Relaxed crystal structures

Cr2B (Fddd), relaxed in r2SCAN:
{"group": "Fddd", "origin": 2, "cell": {"a": 4.228, "b": 7.338, "c": 14.582}, "sites": [["Cr", "16f", 0.125, 0.2908, 0.125], ["Cr", "16g", 0.125, 0.125, 0.5412], ["B", "16g", 0.125, 0.125, 0.2505]]}

Cr2B (Fddd), relaxed in PBEsol:
{"group": "Fddd", "origin": 2, "cell": {"a": 4.172, "b": 7.27, "c": 14.448}, "sites": [["Cr", "16f", 0.125, 0.2903, 0.125], ["Cr", "16g", 0.125, 0.125, 0.5422], ["B", "16g", 0.125, 0.125, 0.2505]]}

Ir2B (R-3m), no spin, relaxed in r2SCAN:
{"group": "R-3m", "cell": {"a": 2.776, "c": 32.429}, "sites": [["Ir", "6c", 0, 0, 0.0403], ["Ir", "6c", 0, 0, 0.13], ["B", "6c", 0, 0, 0.2488]]}

Ti2B (I4/mcm), relaxed in r2SCAN:
{"group": "I4/mcm", "cell": {"a": 5.658, "c": 4.736}, "sites": [["Ti", "8h", 0.1652, 0.6652, 0], ["B", "4a", 0, 0, 0.25]]}

TaVB (P42/mnm), relaxed in r2SCAN:
{"group": "P4_2/mnm", "cell": {"a": 5.427, "c": 5.179}, "sites": [["Ta", "4f", 0.1899, 0.1899, 0], ["V", "4g", 0.3135, 0.6865, 0], ["B", "4d", 0, 0.5, 0.25]]}
